Relaxed surfaces of Tc6Si11W42 (Pmm2)

Miller indices refer to the conventional cell with roughly a = 3.2 Å, b = 6.3 Å, c = 44.9 Å. A slab's termination, or an adsorbate's site, needn't be the most stable one. Unless it was free, the lattice is the bulk crystal's, which may come from another functional.

A (010) slab with Si30Tc4W10 beyond the crystal's formula (Si41Tc10W52), relaxed in r2SCAN:
103
Lattice="3.1573 0 0 0 44.9027 0 0 0 24.3574" pbc="T T F"
Si 1.609 2.459 7.427
Si 1.609 39.8 7.425
Tc 1.609 -0.001 7.598
Si 1.609 37.286 7.58
Si 1.609 5.01 7.806
Si 1.609 30.839 7.849
Si 1.609 34.025 7.784
Si 1.609 8.355 7.854
Si 1.609 11.575 7.86
Si 1.609 14.78 7.877
Si 1.609 17.996 7.877
Si 1.609 21.211 7.876
Si 1.609 24.422 7.879
Si 1.609 27.639 7.877
Si 0.031 43.386 8.597
W 0.031 35.67 8.852
Si 0.031 1.087 8.974
W 0.031 6.719 8.964
W 0.031 9.962 9.016
W 0.031 13.174 9.035
W 0.031 16.389 9.034
W 0.031 19.603 9.034
W 0.031 22.816 9.034
W 0.031 26.032 9.032
W 0.031 29.245 9.036
W 0.031 32.461 9.005
Si 0.031 38.399 9.113
Tc 0.031 40.866 9.128
Tc 0.031 3.582 9.163
Si 1.609 42.272 10.477
Si 1.609 2.402 10.635
W 1.609 5.286 10.61
W 1.609 8.37 10.596
W 1.609 11.566 10.62
W 1.609 14.779 10.628
W 1.609 17.995 10.629
W 1.609 21.209 10.628
W 1.609 24.426 10.629
W 1.609 27.639 10.629
W 1.609 30.85 10.612
W 1.609 34.015 10.57
W 1.609 37.134 10.646
Si 1.609 39.714 10.619
Tc 1.609 44.751 10.647
Si 0.031 1.061 12.179
Tc 0.031 3.591 12.179
W 0.031 6.806 12.179
W 0.031 9.956 12.179
W 0.031 13.17 12.179
W 0.031 16.389 12.179
W 0.031 19.603 12.179
W 0.031 22.817 12.179
W 0.031 26.031 12.179
W 0.031 29.253 12.179
W 0.031 32.451 12.179
W 0.031 35.539 12.179
Si 0.031 38.392 12.179
Tc 0.031 40.999 12.179
Si 0.031 43.494 12.179
Si 1.609 2.402 13.722
W 1.609 5.286 13.748
W 1.609 11.566 13.738
W 1.609 14.779 13.729
W 1.609 17.995 13.729
W 1.609 21.209 13.729
W 1.609 24.426 13.729
W 1.609 27.639 13.728
W 1.609 30.85 13.746
W 1.609 37.134 13.712
Si 1.609 39.714 13.739
Tc 1.609 44.751 13.711
W 1.609 8.37 13.762
W 1.609 34.015 13.788
Si 1.609 42.272 13.88
Tc 0.031 3.582 15.194
Si 0.031 38.399 15.244
Tc 0.031 40.866 15.23
W 0.031 9.962 15.341
W 0.031 13.174 15.322
W 0.031 16.389 15.324
W 0.031 19.603 15.324
W 0.031 22.816 15.323
W 0.031 26.032 15.325
W 0.031 29.245 15.321
Si 0.031 1.087 15.384
W 0.031 6.719 15.394
W 0.031 32.461 15.352
W 0.031 35.67 15.506
Si 0.031 43.386 15.76
Si 1.609 8.355 16.504
Si 1.609 11.575 16.497
Si 1.609 14.78 16.48
Si 1.609 17.996 16.48
Si 1.609 21.211 16.482
Si 1.609 24.422 16.479
Si 1.609 27.639 16.481
Si 1.609 30.839 16.509
Si 1.609 5.01 16.552
Si 1.609 34.025 16.574
Tc 1.609 -0.001 16.759
Si 1.609 37.286 16.777
Si 1.609 2.459 16.93
Si 1.609 39.8 16.933

A (010) slab with Si33Tc8W32 beyond the crystal's formula (Si44Tc14W74), relaxed in r2SCAN:
132
Lattice="3.1573 0 0 0 44.9027 0 0 0 27.3662" pbc="T T F"
Si 0 38.647 7.371
Si 0 1.197 7.473
Tc 0 41.038 7.625
Tc 0 3.757 7.668
Si 0 6.66 7.693
Si 0 9.991 7.744
Si 0 13.213 7.749
Si 0 35.643 7.742
Si 0 16.402 7.762
Si 0 19.597 7.772
Si 0 22.791 7.772
Si 0 25.984 7.772
Si 0 29.181 7.765
Si 0 32.372 7.761
Si 1.579 2.493 8.94
W 1.579 8.349 8.881
W 1.579 11.6 8.929
W 1.579 14.803 8.946
W 1.579 17.998 8.948
W 1.579 27.583 8.95
W 1.579 30.774 8.944
W 1.579 33.991 8.9
W 1.579 37.224 8.928
Si 1.579 42.378 8.872
W 1.579 21.194 8.952
W 1.579 24.388 8.953
Si 1.579 39.841 8.96
Tc 1.579 -0.002 9.08
W 1.579 5.237 9.068
W 0 6.889 10.539
W 0 10.038 10.495
W 0 13.215 10.515
W 0 16.404 10.529
W 0 19.595 10.535
W 0 22.791 10.536
W 0 25.987 10.536
W 0 29.182 10.532
W 0 32.384 10.515
W 0 35.52 10.502
Si 0 38.415 10.52
Si 0 1.159 10.565
Tc 0 3.698 10.635
Tc 0 41.047 10.631
Si 0 43.54 10.589
W 1.579 5.341 12.139
W 1.579 8.458 12.095
W 1.579 11.615 12.099
W 1.579 14.802 12.108
W 1.579 17.996 12.112
W 1.579 21.194 12.113
W 1.579 24.39 12.113
W 1.579 27.585 12.113
W 1.579 30.778 12.104
W 1.579 33.95 12.097
W 1.579 37.136 12.083
Si 1.579 39.749 12.09
Tc 1.579 44.889 12.065
Si 1.579 2.468 12.171
Si 1.579 42.391 12.368
Si 0 0.969 13.683
Tc 0 3.687 13.683
W 0 6.92 13.683
W 0 10.071 13.683
W 0 13.225 13.683
W 0 16.404 13.683
W 0 19.596 13.683
W 0 22.791 13.683
W 0 25.986 13.683
W 0 29.183 13.683
W 0 32.374 13.683
W 0 35.512 13.683
Si 0 38.364 13.683
Tc 0 40.902 13.683
Si 1.579 42.391 14.998
Si 1.579 2.468 15.195
W 1.579 5.341 15.228
W 1.579 8.458 15.271
W 1.579 11.615 15.267
W 1.579 14.802 15.259
W 1.579 17.996 15.254
W 1.579 21.194 15.253
W 1.579 24.39 15.253
W 1.579 27.585 15.253
W 1.579 30.778 15.262
W 1.579 33.95 15.269
W 1.579 37.136 15.283
Si 1.579 39.749 15.276
Tc 1.579 44.889 15.301
Tc 0 3.698 16.731
Tc 0 41.047 16.736
Si 0 1.159 16.802
W 0 6.889 16.827
W 0 16.404 16.837
W 0 19.595 16.831
W 0 22.791 16.83
W 0 25.987 16.831
W 0 29.182 16.834
Si 0 38.415 16.846
Si 0 43.54 16.777
W 0 10.038 16.872
W 0 13.215 16.852
W 0 32.384 16.851
W 0 35.52 16.864
Tc 1.579 -0.002 18.287
W 1.579 5.237 18.299
Si 1.579 2.493 18.427
W 1.579 11.6 18.437
W 1.579 14.803 18.42
W 1.579 17.998 18.418
W 1.579 21.194 18.414
W 1.579 24.388 18.414
W 1.579 27.583 18.416
W 1.579 30.774 18.422
W 1.579 37.224 18.438
Si 1.579 39.841 18.406
W 1.579 8.349 18.485
W 1.579 33.991 18.466
Si 1.579 42.378 18.494
Si 0 9.991 19.623
Si 0 13.213 19.617
Si 0 16.402 19.604
Si 0 19.597 19.594
Si 0 22.791 19.594
Si 0 25.984 19.594
Si 0 29.181 19.601
Si 0 32.372 19.605
Si 0 35.643 19.624
Tc 0 3.757 19.698
Si 0 6.66 19.673
Tc 0 41.038 19.742
Si 0 1.197 19.893
Si 0 38.647 19.995

A (010) slab with Si34Tc8W32 beyond the crystal's formula (Si45Tc14W74), relaxed in r2SCAN:
133
Lattice="3.1573 0 0 0 44.9027 0 0 0 27.3662" pbc="T T F"
Si 0 1.341 7.415
Si 0 38.676 7.373
Si 0 43.54 7.627
Tc 0 3.835 7.69
Si 0 6.687 7.684
Si 0 10.008 7.744
Si 0 13.223 7.744
Si 0 35.602 7.737
Tc 0 41.138 7.728
Si 0 16.41 7.758
Si 0 19.597 7.767
Si 0 22.787 7.766
Si 0 25.975 7.767
Si 0 29.166 7.762
Si 0 32.354 7.757
Tc 1.579 0.07 8.897
W 1.579 8.371 8.884
W 1.579 11.614 8.929
W 1.579 14.812 8.942
W 1.579 18.002 8.947
W 1.579 21.193 8.949
W 1.579 27.571 8.948
W 1.579 30.757 8.942
W 1.579 33.963 8.907
W 1.579 37.19 8.899
Si 1.579 2.529 8.967
W 1.579 24.381 8.95
Si 1.579 39.803 8.959
W 1.579 5.274 9.083
Si 1.579 42.403 9.231
W 0 6.915 10.547
W 0 10.053 10.495
W 0 13.227 10.512
W 0 16.41 10.526
W 0 19.596 10.532
W 0 22.786 10.533
W 0 25.978 10.533
W 0 29.168 10.53
W 0 32.365 10.515
W 0 35.511 10.5
Si 0 38.381 10.521
Si 0 1.024 10.561
Tc 0 3.704 10.639
Tc 0 40.901 10.647
Si 1.579 42.396 11.866
Si 1.579 2.479 12.117
W 1.579 5.352 12.143
W 1.579 8.476 12.099
W 1.579 11.63 12.098
W 1.579 14.811 12.106
W 1.579 18.001 12.111
W 1.579 21.192 12.112
W 1.579 24.383 12.112
W 1.579 27.572 12.112
W 1.579 30.76 12.104
W 1.579 33.928 12.095
W 1.579 37.106 12.101
Si 1.579 39.737 12.161
Tc 1.579 44.89 12.185
Si 0 1.142 13.683
Tc 0 3.707 13.683
W 0 6.937 13.683
W 0 10.087 13.683
W 0 13.238 13.683
W 0 16.411 13.683
W 0 19.597 13.683
W 0 22.787 13.683
W 0 25.976 13.683
W 0 29.168 13.683
W 0 32.353 13.683
W 0 35.484 13.683
Si 0 38.345 13.683
Tc 0 41.001 13.683
Si 0 43.508 13.683
Si 1.579 2.479 15.249
W 1.579 5.352 15.223
Si 1.579 39.737 15.205
Tc 1.579 44.89 15.181
W 1.579 8.476 15.267
W 1.579 11.63 15.268
W 1.579 14.811 15.26
W 1.579 18.001 15.255
W 1.579 21.192 15.254
W 1.579 24.383 15.254
W 1.579 27.572 15.254
W 1.579 30.76 15.262
W 1.579 33.928 15.271
W 1.579 37.106 15.266
Si 1.579 42.396 15.5
Tc 0 3.704 16.727
Tc 0 40.901 16.72
Si 0 1.024 16.805
W 0 6.915 16.819
W 0 16.41 16.84
W 0 19.596 16.834
W 0 22.786 16.833
W 0 25.978 16.833
W 0 29.168 16.836
Si 0 38.381 16.845
W 0 10.053 16.871
W 0 13.227 16.854
W 0 32.365 16.851
W 0 35.511 16.867
Si 1.579 42.403 18.135
W 1.579 5.274 18.283
Si 1.579 2.529 18.399
W 1.579 11.614 18.438
W 1.579 14.812 18.424
W 1.579 18.002 18.419
W 1.579 21.193 18.417
W 1.579 24.381 18.416
W 1.579 27.571 18.418
W 1.579 30.757 18.424
Si 1.579 39.803 18.408
Tc 1.579 0.07 18.47
W 1.579 8.371 18.482
W 1.579 33.963 18.459
W 1.579 37.19 18.467
Si 0 10.008 19.622
Si 0 13.223 19.622
Si 0 16.41 19.608
Si 0 19.597 19.599
Si 0 22.787 19.6
Si 0 25.975 19.599
Si 0 29.166 19.604
Si 0 32.354 19.609
Si 0 35.602 19.629
Tc 0 41.138 19.638
Tc 0 3.835 19.677
Si 0 6.687 19.682
Si 0 43.54 19.739
Si 0 1.341 19.951
Si 0 38.676 19.993

A (010) slab with Si31Tc4W10 beyond the crystal's formula (Si42Tc10W52), relaxed in r2SCAN:
104
Lattice="3.1573 0 0 0 44.9027 0 0 0 24.7317" pbc="T T F"
Si 1.579 39.958 7.506
Si 1.579 2.429 7.658
Si 1.579 42.343 7.651
Tc 1.579 44.799 7.823
Si 1.579 37.319 7.894
Si 1.579 5.043 8.004
Si 1.579 8.388 8.04
Si 1.579 11.602 8.047
Si 1.579 30.834 8.036
Si 1.579 33.992 7.988
Si 1.579 14.804 8.06
Si 1.579 18.014 8.061
Si 1.579 21.223 8.058
Si 1.579 24.426 8.06
Si 1.579 27.64 8.063
W 0 35.618 9.098
Si 0 1.132 9.196
W 0 6.757 9.154
W 0 9.994 9.202
W 0 13.201 9.219
W 0 16.41 9.218
W 0 19.618 9.218
W 0 22.824 9.219
W 0 26.033 9.216
W 0 29.243 9.223
W 0 32.446 9.212
Si 0 43.546 9.236
Tc 0 3.621 9.324
Si 0 38.53 9.291
Tc 0 41.017 9.331
W 1.579 5.31 10.799
W 1.579 8.399 10.785
W 1.579 11.595 10.808
W 1.579 14.803 10.814
W 1.579 18.013 10.815
W 1.579 21.221 10.813
W 1.579 24.43 10.814
W 1.579 27.637 10.815
W 1.579 30.843 10.806
W 1.579 34.026 10.769
W 1.579 37.173 10.776
Si 1.579 39.778 10.816
Tc 1.579 44.871 10.755
Si 1.579 2.429 10.855
Si 1.579 42.446 11.069
Si 0 0.956 12.366
Tc 0 3.657 12.366
W 0 6.842 12.366
W 0 9.99 12.366
W 0 13.198 12.366
W 0 16.41 12.366
W 0 19.618 12.366
W 0 22.825 12.366
W 0 26.033 12.366
W 0 29.246 12.366
W 0 32.458 12.366
W 0 35.583 12.366
Si 0 38.406 12.366
Tc 0 40.922 12.366
Si 1.579 42.446 13.663
Si 1.579 2.429 13.877
W 1.579 5.31 13.933
W 1.579 8.399 13.947
W 1.579 11.595 13.924
W 1.579 14.803 13.918
W 1.579 18.013 13.917
W 1.579 21.221 13.918
W 1.579 24.43 13.918
W 1.579 27.637 13.917
W 1.579 30.843 13.926
Si 1.579 39.778 13.916
W 1.579 34.026 13.963
W 1.579 37.173 13.956
Tc 1.579 44.871 13.977
Tc 0 3.621 15.408
Si 0 38.53 15.441
Tc 0 41.017 15.4
Si 0 1.132 15.536
W 0 9.994 15.529
W 0 13.201 15.512
W 0 16.41 15.513
W 0 19.618 15.513
W 0 22.824 15.512
W 0 26.033 15.515
W 0 29.243 15.509
W 0 32.446 15.52
Si 0 43.546 15.496
W 0 6.757 15.578
W 0 35.618 15.634
Si 1.579 5.043 16.727
Si 1.579 8.388 16.691
Si 1.579 11.602 16.685
Si 1.579 14.804 16.671
Si 1.579 18.014 16.671
Si 1.579 21.223 16.674
Si 1.579 24.426 16.672
Si 1.579 27.64 16.669
Si 1.579 30.834 16.695
Si 1.579 33.992 16.744
Si 1.579 37.319 16.837
Tc 1.579 44.799 16.909
Si 1.579 2.429 17.073
Si 1.579 42.343 17.081
Si 1.579 39.958 17.226

A (010) slab with Si29Tc4W10 beyond the crystal's formula (Si40Tc10W52), relaxed in r2SCAN:
102
Lattice="3.1573 0 0 0 44.9027 0 0 0 24.2566" pbc="T T F"
Si 1.579 2.346 7.393
Si 1.579 39.877 7.492
Si 1.579 37.362 7.602
Tc 1.579 44.847 7.583
Si 1.579 34.029 7.738
Si 1.579 5.06 7.796
Si 1.579 8.387 7.813
Si 1.579 11.603 7.815
Si 1.579 14.81 7.825
Si 1.579 18.023 7.826
Si 1.579 21.235 7.823
Si 1.579 24.443 7.826
Si 1.579 27.658 7.825
Si 1.579 30.855 7.798
W 0 35.675 8.823
W 0 6.76 8.936
Si 0 43.478 8.916
Si 0 1.098 8.973
W 0 9.996 8.971
W 0 13.205 8.982
W 0 16.417 8.983
W 0 19.628 8.982
W 0 22.838 8.983
W 0 26.052 8.981
W 0 29.262 8.986
W 0 32.474 8.963
Tc 0 3.613 9.061
Si 0 38.484 9.113
Tc 0 40.936 9.094
W 1.579 34.033 10.523
Tc 1.579 44.842 10.51
Si 1.579 2.406 10.614
W 1.579 5.288 10.565
W 1.579 8.392 10.555
W 1.579 11.597 10.573
W 1.579 14.808 10.577
W 1.579 18.022 10.578
W 1.579 21.234 10.577
W 1.579 24.447 10.578
W 1.579 27.657 10.578
W 1.579 30.864 10.564
W 1.579 37.153 10.566
Si 1.579 39.787 10.567
Si 1.579 42.423 10.798
Si 0 0.92 12.128
Tc 0 3.638 12.128
W 0 6.829 12.128
W 0 9.991 12.128
W 0 13.203 12.128
W 0 16.417 12.128
W 0 19.629 12.128
W 0 22.839 12.128
W 0 26.051 12.128
W 0 29.269 12.128
W 0 32.473 12.128
W 0 35.578 12.128
Si 0 38.421 12.128
Tc 0 40.918 12.128
Si 1.579 42.423 13.459
Si 1.579 2.406 13.643
W 1.579 5.288 13.692
W 1.579 8.392 13.701
W 1.579 11.597 13.684
W 1.579 14.808 13.679
W 1.579 18.022 13.679
W 1.579 21.234 13.679
W 1.579 24.447 13.679
W 1.579 27.657 13.679
W 1.579 30.864 13.692
W 1.579 34.033 13.733
W 1.579 37.153 13.69
Si 1.579 39.787 13.69
Tc 1.579 44.842 13.747
Si 0 38.484 15.143
Tc 0 3.613 15.196
Tc 0 40.936 15.162
Si 0 1.098 15.284
W 0 6.76 15.321
W 0 9.996 15.286
W 0 13.205 15.274
W 0 16.417 15.274
W 0 19.628 15.274
W 0 22.838 15.274
W 0 26.052 15.276
W 0 29.262 15.271
W 0 32.474 15.293
Si 0 43.478 15.34
W 0 35.675 15.433
Si 1.579 8.387 16.444
Si 1.579 11.603 16.442
Si 1.579 14.81 16.432
Si 1.579 18.023 16.431
Si 1.579 21.235 16.433
Si 1.579 24.443 16.431
Si 1.579 27.658 16.432
Si 1.579 5.06 16.46
Si 1.579 30.855 16.458
Si 1.579 34.029 16.519
Si 1.579 37.362 16.654
Tc 1.579 44.847 16.673
Si 1.579 39.877 16.765
Si 1.579 2.346 16.864
